Relaxed structures: Cmcm ZrSi2(021) on Pm-3m RuAl(100)

3 cells of ZrSi2(021) on 10 of RuAl(100), with [11-2] along [01-1]; the film is strained by +0.2% and −3.0% in the plane and +1.1% along its normal. The learned potential PET-MAD placed the film on the substrate, for up to three pairs of terminations. DFT then relaxed up to 6 Å on each side of the interface, with the rest of the substrate held and the rest of the film rigid, and the same atoms of each slab alone.

The strained slab of Cmcm ZrSi2(021) alone (48 Si and 24 Zr atoms), relaxed in r2SCAN+rVV10:
72
Lattice="-5.9573 5.9573 0 -8.9359 -5.9573 0 0 0 25.6" pbc="T T F"
Si -7.592 -4.588 6.647
Si -4.613 -2.603 6.647
Si -1.635 -0.617 6.647
Si -9.659 -1.353 7.068
Si -6.68 0.633 7.068
Si -3.702 2.619 7.068
Zr -11.09 0.856 7.765
Zr -8.111 2.842 7.765
Zr -5.133 4.828 7.765
Zr -10.022 -4.088 7.907
Zr -7.044 -2.103 7.907
Zr -4.065 -0.117 7.907
Si -11.503 -1.777 8.613
Si -8.524 0.209 8.612
Si -5.546 2.195 8.612
Si -7.501 -4.718 8.969
Si -4.522 -2.732 8.969
Si -1.544 -0.746 8.969
Si -8.659 -2.904 9.932
Si -5.68 -0.919 9.932
Si -2.702 1.067 9.932
Si -10.509 -0.051 10.338
Si -7.531 1.935 10.338
Si -4.552 3.921 10.338
Zr -8.998 -5.707 11.006
Zr -6.019 -3.722 11.006
Zr -3.04 -1.736 11.006
Zr -10.947 -2.663 11.307
Zr -7.969 -0.677 11.307
Zr -4.99 1.309 11.307
Si -12.417 -0.376 11.978
Si -9.438 1.61 11.978
Si -6.46 3.595 11.978
Si -8.337 -3.431 12.312
Si -5.358 -1.445 12.312
Si -2.379 0.541 12.312
Si -9.506 -1.595 13.291
Si -6.528 0.391 13.291
Si -3.549 2.377 13.291
Si -11.385 1.307 13.625
Si -8.406 3.292 13.625
Si -5.428 5.278 13.625
Zr -9.87 -4.352 14.307
Zr -6.891 -2.366 14.307
Zr -3.913 -0.381 14.307
Zr -11.831 -1.3 14.573
Zr -8.852 0.686 14.573
Zr -5.874 2.672 14.573
Si -13.288 0.975 15.252
Si -10.31 2.961 15.252
Si -7.331 4.947 15.252
Si -9.189 -2.109 15.662
Si -6.21 -0.123 15.662
Si -3.232 1.862 15.662
Si -10.363 -0.265 16.614
Si -7.384 1.721 16.614
Si -4.406 3.707 16.614
Si -9.313 -5.228 16.973
Si -6.334 -3.242 16.973
Si -3.355 -1.256 16.973
Zr -10.784 -2.932 17.705
Zr -7.805 -0.946 17.705
Zr -4.826 1.04 17.705
Zr -12.72 0.083 17.855
Zr -9.741 2.069 17.855
Zr -6.762 4.055 17.855
Si -8.188 -3.676 18.496
Si -5.209 -1.691 18.496
Si -2.23 0.295 18.496
Si -10.259 -0.427 18.948
Si -7.28 1.558 18.948
Si -4.301 3.544 18.948
